Relaxed structures: I4/mcm Ir3Si(101) on P3221 SiO2(10-10)

2 cells of Ir3Si(101) on 2 of SiO2(10-10), with [010] along [0001]; the film is strained by +3.0% and +2.4% in the plane and −2.4% along its normal. The learned potential PET-MAD placed the film on the substrate, for up to three pairs of terminations. DFT then relaxed up to 6 Å on each side of the interface, with the rest of the substrate held and the rest of the film rigid, and the same atoms of each slab alone.

The interface (36 Ir, 60 O and 42 Si atoms), relaxed in r2SCAN+rVV10:
138
Lattice="0 5.3827 0 -9.748 0 0 0 0 48" pbc="T T F"
O -5.275 4.505 7.266
O -0.401 4.505 7.266
Si -4.905 3.753 8.517
Si -0.031 3.753 8.517
O -5.613 2.419 9.059
O -0.739 2.419 9.059
O -8.673 4.196 9.613
O -3.799 4.196 9.613
O -7.62 1.178 10.203
O -2.746 1.178 10.203
Si -6.153 1.794 10.449
Si -1.279 1.794 10.449
Si -8.588 5.38 10.724
Si -3.714 5.38 10.724
O -5.193 0.599 10.955
O -0.319 0.599 10.955
O -6.186 2.972 11.551
O -1.312 2.972 11.551
O -8.052 4.76 12.108
O -3.178 4.76 12.108
Si -7.129 3.579 12.711
Si -2.255 3.579 12.711
O -8.072 2.396 13.275
O -3.198 2.396 13.275
O -6.204 4.193 13.876
O -1.33 4.193 13.876
O -5.219 1.19 14.444
O -0.345 1.19 14.444
Si -8.616 1.794 14.67
Si -3.742 1.794 14.67
Si -6.179 0 14.97
Si -1.305 0 14.97
O -7.656 0.604 15.196
O -2.782 0.604 15.196
O -8.641 2.984 15.765
O -3.767 2.984 15.765
O -5.636 4.779 16.363
O -0.762 4.779 16.363
Si -9.575 3.588 16.931
Si -4.701 3.588 16.931
O -5.636 2.398 17.499
O -0.762 2.398 17.499
O -8.641 4.193 18.097
O -3.767 4.193 18.097
O -7.656 1.19 18.665
O -2.782 1.19 18.665
Si -6.179 1.794 18.891
Si -1.305 1.794 18.891
Si -8.616 0 19.191
Si -3.742 0 19.191
O -5.219 0.604 19.417
O -0.345 0.604 19.417
O -6.204 2.984 19.986
O -1.33 2.984 19.986
O -8.073 4.779 20.584
O -3.199 4.779 20.584
Si -7.138 3.588 21.152
Si -2.264 3.588 21.152
O -8.073 2.398 21.72
O -3.199 2.398 21.72
O -6.204 4.193 22.318
O -1.33 4.193 22.318
O -5.219 1.19 22.886
O -0.345 1.19 22.886
Si -8.616 1.794 23.112
Si -3.742 1.794 23.112
Si -6.179 0.001 23.412
Si -1.311 0.004 23.405
O -7.657 0.603 23.632
O -2.788 0.601 23.635
O -8.675 2.971 24.224
O -3.738 2.999 24.205
O -5.643 4.768 24.805
O -0.787 4.783 24.807
Si -4.749 3.535 25.347
Si -9.67 3.536 25.36
O -5.71 2.257 25.668
O -0.947 2.336 25.784
O -8.818 4.048 26.626
O -3.941 4.06 26.65
O -7.832 1.106 26.811
O -2.977 1.047 27.029
Si -6.389 1.798 27.053
Si -1.508 1.709 27.15
Si -8.663 5.329 27.634
O -0.511 0.548 27.726
O -5.463 0.595 27.798
Si -3.897 5.255 27.766
O -6.343 3.052 28.03
O -1.561 2.938 28.249
Si -5.891 0.493 29.737
Ir -3.083 2.15 29.841
Si -0.893 3.308 29.813
Ir -8.055 4.837 29.805
Ir -0.937 0.36 30.023
Ir -5.891 3.006 29.997
Ir -3.691 4.791 30.076
Ir -8.54 2.119 30.269
Ir -4.647 1.368 31.773
Ir -9.561 4.086 31.918
Si -2.409 0.432 31.954
Si -7.259 3.225 32.015
Ir -2.421 3.16 32.132
Ir -7.283 0.411 32.151
Ir -0.184 1.418 32.407
Ir -5.033 4.123 32.39
Ir -6.177 2.141 33.898
Ir -1.331 4.859 33.925
Si -8.758 0.311 34.208
Ir -3.893 0.483 34.239
Si -3.886 3.018 34.197
Ir -8.771 3.138 34.26
Ir -1.619 2.138 34.545
Ir -6.493 4.829 34.545
Ir -7.64 1.432 36.055
Ir -2.766 4.123 36.055
Ir -0.456 0.382 36.319
Ir -5.33 3.073 36.319
Si -5.352 0.569 36.359
Si -0.478 3.26 36.359
Ir -3.017 1.388 36.706
Ir -7.891 4.08 36.706
Ir -9.139 2.12 38.185
Ir -4.265 4.811 38.185
Ir -6.842 0.473 38.428
Ir -1.968 3.165 38.428
Si -1.984 0.294 38.633
Si -6.858 2.985 38.633
Ir -4.562 2.144 38.724
Ir -9.436 4.835 38.724
Ir -0.784 1.463 40.379
Ir -5.658 4.155 40.379
Ir -3.461 0.525 40.576
Ir -8.335 3.216 40.576
Si -8.326 0.307 40.681
Ir -6.234 1.474 40.733
Si -3.452 2.998 40.681
Ir -1.36 4.165 40.733

The strained slab of I4/mcm Ir3Si(101) alone (36 Ir and 12 Si atoms), relaxed in r2SCAN+rVV10:
48
Lattice="0 5.3827 0 -9.748 0 0 0 0 24" pbc="T T F"
Ir -3.059 2.155 6.538
Ir -7.932 4.846 6.538
Si -5.838 0.645 6.619
Si -0.964 3.337 6.619
Ir -0.958 0.417 6.727
Ir -5.833 3.109 6.727
Ir -8.488 2.12 6.944
Ir -3.614 4.812 6.944
Ir -4.638 1.461 8.545
Ir -9.511 4.152 8.545
Si -2.379 0.592 8.711
Si -7.253 3.284 8.711
Ir -7.23 0.442 8.822
Ir -2.356 3.133 8.822
Ir -0.098 1.459 9.123
Ir -4.972 4.151 9.123
Ir -6.192 2.188 10.59
Ir -1.318 4.879 10.59
Si -8.759 0.327 10.947
Ir -3.889 0.499 10.949
Si -3.885 3.018 10.947
Ir -8.763 3.19 10.949
Ir -1.611 2.179 11.247
Ir -6.485 4.871 11.247
Ir -7.633 1.474 12.757
Ir -2.759 4.165 12.757
Ir -0.448 0.423 13.021
Ir -5.322 3.115 13.021
Si -5.345 0.61 13.061
Si -0.471 3.302 13.061
Ir -3.01 1.43 13.408
Ir -7.884 4.121 13.408
Ir -9.132 2.161 14.887
Ir -4.258 4.853 14.887
Ir -6.835 0.515 15.13
Ir -1.961 3.206 15.13
Si -1.976 0.335 15.335
Si -6.85 3.027 15.335
Ir -4.555 2.186 15.427
Ir -9.429 4.877 15.427
Ir -0.777 1.505 17.081
Ir -5.651 4.196 17.081
Ir -3.454 0.566 17.278
Ir -8.328 3.258 17.278
Si -8.319 0.349 17.384
Ir -6.227 1.516 17.435
Si -3.445 3.04 17.384
Ir -1.353 4.207 17.435

The interface (36 Ir, 60 O and 42 Si atoms), relaxed in r2SCAN+rVV10:
138
Lattice="0 5.3827 0 -9.748 0 0 0 0 46.08" pbc="T T F"
O -8.764 3.945 6.7
O -3.89 3.945 6.7
O -6.995 0.761 6.938
O -2.122 0.761 6.938
Si -8.28 5.165 7.489
Si -3.406 5.165 7.489
Si -5.91 1.584 7.707
Si -1.036 1.584 7.707
O -9.342 1.032 7.795
O -4.468 1.032 7.795
O -6.19 2.802 8.651
O -1.316 2.802 8.651
O -7.778 4.863 9.053
O -2.904 4.863 9.053
Si -7.112 3.586 9.748
Si -2.238 3.586 9.748
O -8.122 2.469 10.323
O -3.248 2.469 10.323
O -6.176 4.16 10.935
O -1.302 4.16 10.935
O -5.216 1.18 11.458
O -0.342 1.18 11.458
Si -8.619 1.802 11.703
Si -3.745 1.802 11.703
Si -6.179 0 12.004
Si -1.305 0 12.004
O -7.656 0.604 12.23
O -2.782 0.604 12.23
O -8.641 2.984 12.798
O -3.767 2.984 12.798
O -5.636 4.779 13.396
O -0.762 4.779 13.396
Si -9.575 3.588 13.964
Si -4.701 3.588 13.964
O -5.636 2.398 14.533
O -0.762 2.398 14.533
O -8.641 4.193 15.13
O -3.767 4.193 15.13
O -7.656 1.19 15.699
O -2.782 1.19 15.699
Si -6.179 1.794 15.925
Si -1.305 1.794 15.925
Si -8.616 0 16.225
Si -3.742 0 16.225
O -5.219 0.604 16.451
O -0.345 0.604 16.451
O -6.204 2.984 17.019
O -1.33 2.984 17.019
O -8.073 4.779 17.617
O -3.199 4.779 17.617
Si -7.138 3.588 18.185
Si -2.264 3.588 18.185
O -8.073 2.398 18.754
O -3.199 2.398 18.754
O -6.204 4.193 19.352
O -1.33 4.193 19.352
O -5.219 1.19 19.92
O -0.345 1.19 19.92
Si -8.616 1.794 20.146
Si -3.742 1.794 20.146
Si -6.179 0 20.446
Si -1.305 0 20.446
O -7.656 0.604 20.672
O -2.782 0.604 20.672
O -8.641 2.984 21.24
O -3.767 2.984 21.24
O -5.651 4.778 21.837
O -0.762 4.764 21.841
Si -9.575 3.572 22.414
Si -4.739 3.566 22.389
O -0.715 2.32 22.92
O -5.712 2.386 22.925
O -8.687 4.16 23.637
O -3.823 4.16 23.566
O -2.766 1.136 24.003
O -7.68 1.135 24.216
Si -6.222 1.813 24.346
Si -1.308 1.753 24.307
Si -3.774 0.024 24.597
Si -8.65 5.339 24.747
O -5.238 0.639 24.848
O -0.367 0.6 24.957
O -1.381 3.018 25.318
O -6.255 3.053 25.391
O -3.249 4.792 25.987
O -8.134 4.705 26.185
Si -2.475 3.427 26.456
O -3.521 2.199 26.634
Si -7.057 3.537 26.72
O -8.083 2.215 27.043
Ir -6.453 1.204 28.44
Ir -1.587 3.886 28.538
Si -8.809 1.997 28.57
Ir -3.834 2.071 28.632
Si -3.76 5.04 28.574
Ir -8.698 4.934 28.652
Ir -5.969 3.927 28.774
Ir -1.258 1.118 28.917
Ir -5.03 0.469 30.508
Ir -0.056 3.1 30.514
Si -7.256 4.875 30.624
Ir -7.241 2.19 30.707
Si -2.409 2.331 30.674
Ir -2.449 4.834 30.789
Ir -9.507 0.45 31.067
Ir -4.652 3.181 31.059
Ir -3.441 1.205 32.56
Ir -8.307 3.888 32.553
Si -5.757 2.047 32.869
Ir -0.872 2.196 32.896
Si -0.87 4.726 32.891
Ir -5.751 4.916 32.917
Ir -8.025 1.187 33.196
Ir -3.151 3.878 33.196
Ir -2.004 0.482 34.706
Ir -6.878 3.173 34.706
Ir -4.314 2.122 34.97
Si -9.166 2.309 35.01
Ir -9.188 4.814 34.97
Si -4.292 5.001 35.01
Ir -6.627 0.437 35.357
Ir -1.753 3.129 35.357
Ir -0.505 1.169 36.836
Ir -5.379 3.86 36.836
Ir -7.676 2.214 37.079
Ir -2.802 4.906 37.079
Si -2.786 2.034 37.285
Si -7.66 4.726 37.285
Ir -5.081 1.193 37.376
Ir -0.207 3.885 37.376
Ir -8.86 0.513 39.03
Ir -3.986 3.204 39.03
Ir -1.309 2.265 39.227
Ir -6.183 4.957 39.227
Si -6.191 2.048 39.333
Si -1.317 4.739 39.333
Ir -3.41 0.523 39.384
Ir -8.284 3.215 39.384
